Relaxed surfaces of HgMoO4 (C2/c)

Miller indices refer to the conventional cell with roughly a = 11.3 Å, b = 6.1 Å, c = 5.2 Å, beta = 112.3°. A slab's termination, or an adsorbate's site, needn't be the most stable one. Unless it was free, the lattice is the bulk crystal's, which may come from another functional.

A (111) slab (8 Hg, 8 Mo and 32 O atoms), relaxed in r2SCAN+rVV10:
48
Lattice="6.4105 0 0 -1.204 7.8532 0 0 0 27.2196" pbc="T T F"
O 5.359 3.221 7.256
O 2.68 6.603 7.957
O -0.935 6.276 8.115
O 0.072 1.03 8.659
Hg 2.103 1.053 8.835
Hg 1.529 5.136 8.76
Mo 4.213 7.225 8.775
O 4.137 1.171 8.922
Mo 5.214 2.84 8.888
O 3.911 3.847 9.443
O 0.438 3.633 9.575
O 4.098 6.788 10.44
O 0.778 6.887 10.558
O 5.546 2.293 11.122
O 2.011 1.95 11.242
Mo 0.771 3.016 11.8
O 1.814 4.636 11.815
Hg 4.439 0.841 12.028
Hg 3.848 4.687 11.969
O -0.529 4.817 12.147
Mo 0.499 6.446 12.209
O -0.739 7.514 12.74
O 2.136 7.219 12.91
O 0.573 2.593 13.459
O 3.618 2.602 13.76
O 0.852 5.828 14.31
O 3.727 5.533 14.479
Mo 2.489 6.602 15.011
O 4.721 0.377 15.073
Hg -0.247 4.354 15.191
Hg 0.344 0.507 15.251
O 2.377 0.558 15.405
Mo 3.42 2.179 15.42
O 2.18 3.245 15.977
O 5.056 2.902 16.098
O 2.209 6.161 16.661
O 5.3 6.26 16.779
O 3.753 1.562 17.644
O 0.281 1.347 17.777
Mo 5.388 2.354 18.332
O 0.055 4.023 18.298
Hg 2.089 4.142 18.385
Mo 5.185 5.822 18.444
Hg 2.662 0.059 18.459
O 4.12 4.165 18.56
O 3.923 6.772 19.105
O 0.308 6.444 19.263
O 5.243 1.973 19.964

A (010) slab (8 Hg, 8 Mo and 32 O atoms), relaxed in r2SCAN+rVV10:
48
Lattice="5.1196 0 0 0.9246 10.4819 0 0 0 25.6368" pbc="T T F"
O 5.168 0.948 7.365
O 3.436 9.534 7.365
O 1.043 4.077 7.516
O 2.441 6.405 7.516
Mo 1.28 0 8.305
Hg 4.207 2.541 8.3
Hg 4.396 7.941 8.3
Mo 1.742 5.241 8.561
O 3.273 4.168 9.156
O 5.331 6.314 9.156
O 2.111 1.188 9.265
O 1.373 9.294 9.265
O 0.697 4.226 10.289
O 2.788 6.256 10.289
O 4.557 1.174 10.604
O 4.047 9.308 10.604
Mo 4.302 5.241 10.897
Hg 1.536 2.662 11.326
Hg 1.948 7.82 11.326
Mo 3.84 0 11.653
O 3.636 4.055 11.962
O 4.968 6.427 11.962
O 2.362 1.053 12.298
O 1.122 9.429 12.298
O 4.922 1.053 13.338
O 3.682 9.429 13.338
O 1.076 4.055 13.674
O 2.408 6.427 13.674
Mo 1.28 0 13.984
Hg 4.096 2.662 14.311
Hg 4.508 7.82 14.311
Mo 1.742 5.241 14.739
O 1.998 1.174 15.032
O 1.487 9.308 15.032
O 3.257 4.226 15.348
O 5.347 6.256 15.348
O 4.671 1.188 16.372
O 3.933 9.294 16.372
O 0.713 4.168 16.481
O 2.771 6.314 16.481
Mo 4.302 5.241 17.075
Mo 3.84 0 17.332
Hg 1.648 2.541 17.336
Hg 1.837 7.941 17.336
O 3.603 4.077 18.12
O 5.001 6.405 18.12
O 2.608 0.948 18.272
O 0.876 9.534 18.272

A (111) slab (12 Hg, 12 Mo and 48 O atoms), relaxed in r2SCAN+rVV10 with the first 24 atoms held:
72
Lattice="6.4105 0 0 -1.204 7.8532 0 0 0 33.6958" pbc="T T F"
O 3.655 2.611 13.766
O 0.836 5.848 14.333
O 3.723 5.548 14.519
Mo 2.467 6.602 15.043
O 4.712 0.377 15.089
Hg 0.33 0.468 15.229
Hg -0.272 4.394 15.229
O 2.358 0.559 15.368
Mo 3.4 2.186 15.415
O 2.144 3.241 15.939
O 5.031 2.941 16.125
O 2.211 6.178 16.692
O 5.33 6.205 17.004
O 3.715 1.589 17.571
O 0.191 1.289 17.757
Mo 5.346 2.344 18.281
O -0.023 3.971 18.327
Hg 2.607 0.136 18.467
Hg 2.005 4.062 18.467
O 4.034 4.153 18.607
Mo 5.075 5.781 18.653
O 3.819 6.836 19.177
O 0.296 6.535 19.363
O 5.09 1.919 19.93
O 5.357 3.225 7.27
O 2.679 6.606 7.964
O -0.936 6.281 8.118
O 0.072 1.033 8.673
Hg 2.102 1.06 8.849
Hg 1.532 5.134 8.765
Mo 4.213 7.228 8.782
O 4.137 1.174 8.936
Mo 5.215 2.844 8.902
O 3.913 3.851 9.46
O 0.441 3.634 9.588
O 4.1 6.786 10.446
O 0.776 6.883 10.552
O 5.547 2.295 11.137
O 2.01 1.955 11.266
Mo 0.767 3.019 11.822
O 1.814 4.641 11.839
Hg 4.44 0.836 12.034
Hg 3.848 4.696 11.988
O -0.528 4.822 12.157
Mo 0.507 6.448 12.204
O -0.732 7.518 12.736
O 2.142 7.207 12.907
O 0.567 2.599 13.481
O 1.768 1.931 20.215
O 5.4 5.176 20.789
O 1.863 4.866 20.96
Mo 0.624 5.935 21.491
O 1.659 7.562 21.539
Hg 4.306 3.694 21.661
Hg 3.694 7.687 21.708
Mo 1.568 1.511 21.873
O -0.683 7.743 21.857
O 0.325 2.575 22.43
O 3.199 2.235 22.558
O 0.355 5.5 23.144
O 3.441 5.597 23.25
O 1.894 0.896 24.108
O 4.833 0.679 24.236
Mo 3.531 1.686 24.794
O 4.609 3.356 24.76
Hg 0.233 3.47 24.847
Mo 3.328 5.155 24.914
Hg -0.401 7.249 24.931
O 2.263 3.497 25.023
O 2.067 6.102 25.577
O 4.862 5.777 25.732
O 3.389 1.305 26.426
